Relaxed structures: In0.3125Al0.3125Ga0.375As0.25Sb0.75/In0.875Al0.125As on InAs(110)

Each layer is strained to the substrate's lattice, and an alloy is one quasirandom cell.

Bulk In0.3125Al0.3125Ga0.375As0.25Sb0.75, strained in its (110) plane (5 Al, 4 As, 6 Ga, 5 In and 12 Sb atoms), relaxed in r2SCAN+rVV10:
32
Lattice="8.6069 0 0 0 12.172 0 0 0 8.7343" pbc="T T T"
Sb 2.011 4.512 1.01
In 0.013 0.1 1.065
Sb 6.589 4.606 1.117
In 4.288 6.127 1.083
Sb 2.18 10.539 1.105
Sb 6.434 10.554 1.094
Al 4.299 12.084 1.079
Al 0.007 6.26 1.203
Sb 4.318 1.327 3.3
In 2.063 2.944 3.322
In 6.543 2.965 3.33
As 8.593 7.659 3.311
Al 2.023 9.071 3.316
As 8.592 1.369 3.405
Sb 4.306 7.711 3.388
Al 6.575 9.167 3.411
Sb 6.477 4.736 5.445
Ga 0.013 6.245 5.39
As 6.533 10.677 5.449
Ga 8.555 0.008 5.476
Sb 2.107 4.639 5.516
Ga 4.269 6.129 5.47
Sb 2.11 10.646 5.453
Ga 4.397 12.007 5.461
As 0.067 1.469 7.507
Sb 4.321 7.73 7.533
Al 6.49 9.26 7.496
Sb 4.231 1.421 7.606
Ga 2.032 2.966 7.567
In 6.554 3.003 7.599
Sb 8.594 7.663 7.633
Ga 2.128 9.157 7.608

A superlattice of the two layers (14 Al, 40 As, 12 Ga, 38 In and 24 Sb atoms), relaxed in r2SCAN:
128
Lattice="8.6069 0 0 0 12.172 0 0 0 34.4249" pbc="T T T"
Sb 6.585 4.662 1.043
Al 4.334 12.156 0.99
Sb 2.028 4.711 1.086
In 4.335 6.258 1.089
Al 8.573 6.393 1.13
Sb 6.399 10.519 1.113
In 8.571 0.08 1.184
Sb 2.205 10.628 1.19
Sb 4.328 1.402 3.229
In 2.066 3.025 3.325
In 6.534 3.072 3.308
As 8.574 7.735 3.296
As 8.577 1.461 3.443
Sb 4.312 7.788 3.429
Al 2.022 9.133 3.364
Al 6.563 9.244 3.47
Ga 0.012 6.315 5.371
Ga 4.387 12.099 5.423
Ga 8.551 0.103 5.51
Sb 2.099 4.698 5.542
Sb 6.476 4.806 5.454
Ga 4.26 6.187 5.493
Sb 2.102 10.727 5.482
As 6.526 10.773 5.478
As 0.062 1.545 7.544
Al 6.481 9.337 7.512
Sb 4.226 1.502 7.582
Ga 2.024 3.04 7.601
In 6.55 3.08 7.62
Sb 8.589 7.739 7.614
Sb 4.318 7.797 7.552
Ga 2.127 9.231 7.634
In 0.009 0.167 9.824
Sb 2.007 4.582 9.782
In 4.288 6.189 9.835
Sb 6.425 10.627 9.846
Al 4.298 12.166 9.788
Sb 6.59 4.669 9.887
Al 0.003 6.332 9.913
Sb 2.185 10.615 9.863
Sb 4.315 1.399 12.015
As 8.592 7.743 12
In 2.061 3.021 12.109
In 6.537 3.044 12.124
Sb 4.307 7.774 12.14
Al 2.029 9.142 12.07
As 8.588 1.442 12.155
Al 6.568 9.236 12.16
Ga 0.014 6.349 14.068
Ga 8.555 0.073 14.213
Sb 6.493 4.82 14.248
Ga 4.269 6.207 14.234
Sb 2.112 10.694 14.225
As 6.531 10.724 14.212
Ga 4.401 12.054 14.159
Sb 2.093 4.727 14.305
As 0.07 1.526 16.243
Sb 4.24 1.521 16.246
Sb 8.588 7.747 16.304
Sb 4.324 7.767 16.337
Al 6.471 9.35 16.307
Ga 2.047 3.03 16.357
In 6.559 3.079 16.417
Ga 2.141 9.227 16.42
As 2.14 4.381 18.436
As 6.471 10.619 18.412
In 0.021 12.15 18.407
In 0.018 5.991 18.529
In 4.281 5.967 18.491
As 2.142 10.586 18.453
As 6.46 4.49 18.606
In 4.292 12.101 18.554
As 0.002 1.418 20.615
As 4.294 7.533 20.606
As 0.011 7.571 20.646
In 2.168 9.084 20.616
In 6.442 9.075 20.592
In 2.173 2.922 20.655
In 6.44 2.904 20.692
As 4.308 1.336 20.796
As 2.158 4.541 22.745
As 2.256 10.662 22.735
In 8.585 12.037 22.746
As 6.457 4.503 22.769
In 8.589 6.048 22.792
In 4.328 6.051 22.772
As 6.352 10.558 22.827
Al 4.324 12.049 22.802
As 4.307 1.353 24.798
In 2.176 2.937 24.833
In 2.168 9.071 24.839
Al 6.441 9.08 24.848
As 0.004 1.442 24.852
In 6.439 2.927 24.859
As 4.41 7.638 24.874
As 8.506 7.659 24.887
As 6.46 10.493 26.889
As 2.162 4.497 26.964
As 6.45 4.474 26.984
In 4.321 6.027 26.966
In 8.593 6.04 27.008
As 2.149 10.577 26.986
In 4.324 12.055 27.005
In 8.589 12.064 26.972
As 8.603 1.419 29.12
In 2.176 2.927 29.103
In 6.442 2.92 29.101
As 4.305 7.545 29.108
In 2.165 9.073 29.13
In 6.446 9.076 29.13
As 4.32 1.336 29.238
As 0.002 7.555 29.188
As 2.164 4.511 31.216
As 6.447 4.488 31.196
In 4.321 6.027 31.247
As 2.254 10.69 31.214
In 8.594 6.009 31.335
As 6.361 10.601 31.321
Al 4.322 12.075 31.284
In 8.594 12.066 31.276
As 4.301 1.332 33.335
In 6.437 2.924 33.286
In 2.173 2.951 33.32
As 4.4 7.674 33.297
In 2.159 9.092 33.295
Al 6.445 9.068 33.282
As 0.006 1.469 33.381
As 8.51 7.668 33.42
